Relaxed structures: TiAl(101) on YOF(0001) (rhombohedral oxyfluoride structure)

The metal film is strained to fit the substrate, and the learned potential PET-MAD placed it. DFT then relaxed the substrate's upper half and the film's two nearest planes, with the rest of the film rigid.

The substrate's slab alone (28 F, 28 O and 28 Y atoms), relaxed in r2SCAN+rVV10:
84
Lattice="-1.893 9.8363 0 -7.572 -6.5575 0 0 0 31.5952" pbc="T T F"
F -5.68 -3.28 5.5
F -7.573 -0.001 5.5
F -3.787 -0.001 5.5
F -0.001 -0.001 5.5
F -5.68 3.277 5.5
F -1.894 3.277 5.5
F -3.787 6.556 5.5
Y -7.572 -2.187 6.562
Y -3.787 -2.187 6.562
Y -5.679 1.092 6.562
Y -1.893 1.092 6.562
Y -7.572 4.37 6.562
Y -3.787 4.37 6.562
Y -1.893 7.649 6.562
O -7.573 -4.373 7.126
O -5.68 -1.094 7.126
O -1.894 -1.094 7.126
O -7.573 2.185 7.126
O -3.787 2.185 7.126
O -5.68 5.463 7.126
O -1.894 5.463 7.126
O -7.572 -2.187 8.813
O -3.786 -2.187 8.813
O -5.679 1.092 8.813
O -1.893 1.092 8.813
O -7.572 4.371 8.813
O -3.786 4.371 8.813
O -1.893 7.65 8.813
Y -7.572 -4.372 9.375
Y -5.679 -1.094 9.375
Y -1.893 -1.094 9.375
Y -7.572 2.185 9.375
Y -3.786 2.185 9.375
Y -5.679 5.464 9.375
Y -1.893 5.464 9.375
F -5.679 -3.279 10.426
F -7.572 0 10.426
F -3.786 0 10.426
F 0 0 10.426
F -5.679 3.279 10.426
F -1.893 3.279 10.426
F -3.786 6.557 10.426
F -7.572 -4.372 11.783
F -5.679 -1.093 11.783
F -1.893 -1.093 11.783
F -7.572 2.186 11.783
F -3.786 2.186 11.783
F -5.679 5.465 11.783
F -1.893 5.465 11.783
Y -5.679 -3.28 12.832
Y -7.572 -0.001 12.832
Y -3.786 -0.001 12.832
Y 0 -0.001 12.832
Y -5.679 3.278 12.832
Y -1.893 3.278 12.832
Y -3.786 6.557 12.832
O -7.572 -2.187 13.394
O -3.787 -2.187 13.394
O -5.68 1.092 13.394
O -1.893 1.092 13.394
O -7.572 4.371 13.394
O -3.787 4.371 13.394
O -1.893 7.65 13.394
O -5.68 -3.28 15.077
O -7.573 -0.001 15.077
O -3.787 -0.001 15.077
O -0.001 -0.001 15.077
O -5.68 3.278 15.077
O -1.894 3.278 15.077
O -3.787 6.556 15.077
Y -7.573 -2.187 15.642
Y -3.787 -2.187 15.642
Y -5.68 1.092 15.642
Y -1.894 1.092 15.642
Y -7.573 4.371 15.642
Y -3.787 4.371 15.642
Y -1.894 7.649 15.642
F -7.573 -4.373 16.704
F -5.68 -1.094 16.704
F -1.894 -1.094 16.704
F -7.573 2.185 16.704
F -3.787 2.185 16.704
F -5.68 5.464 16.704
F -1.894 5.464 16.704

The strained film alone (24 Al and 24 Ti atoms), relaxed in r2SCAN+rVV10:
48
Lattice="-1.893 9.8363 0 -7.572 -6.5575 0 0 0 31.5952" pbc="T T F"
Al -5.004 -4.065 19
Al -4.057 -1.333 19
Al -8.79 0.307 19
Al -3.111 1.4 19
Al -7.843 3.039 19
Al -2.164 4.132 19
Ti -7.826 -4.617 19.111
Ti -6.88 -1.885 19.111
Ti -1.201 -0.792 19.111
Ti -5.933 0.847 19.111
Ti -4.987 3.58 19.111
Ti -4.04 6.312 19.111
Al -7.417 -6.289 21.312
Al -6.471 -3.557 21.312
Ti -3.63 -3.011 21.326
Ti -8.362 -1.371 21.326
Al -5.524 -0.825 21.312
Ti -2.683 -0.278 21.326
Ti -7.416 1.361 21.326
Al -4.578 1.908 21.312
Ti -1.737 2.454 21.326
Ti -6.469 4.093 21.326
Al -3.631 4.64 21.312
Al -2.685 7.372 21.312
Ti -6.085 -5.221 23.596
Al -7.978 -3.035 23.596
Ti -5.139 -2.488 23.596
Al -2.299 -1.942 23.596
Al -7.031 -0.302 23.596
Ti -4.192 0.244 23.596
Al -1.353 0.791 23.596
Ti -8.925 1.883 23.596
Al -6.085 2.43 23.596
Ti -3.246 2.976 23.596
Al -5.138 5.162 23.596
Ti -2.299 5.709 23.596
Ti -7.617 -4.69 25.904
Ti -6.67 -1.958 25.904
Al -3.831 -1.411 25.904
Al -8.563 0.228 25.904
Ti -5.724 0.775 25.904
Al -2.884 1.321 25.904
Al -7.617 2.96 25.904
Ti -4.777 3.507 25.904
Al -1.938 4.053 25.904
Al -6.67 5.693 25.904
Ti -3.831 6.239 25.904
Ti -2.884 8.972 25.904
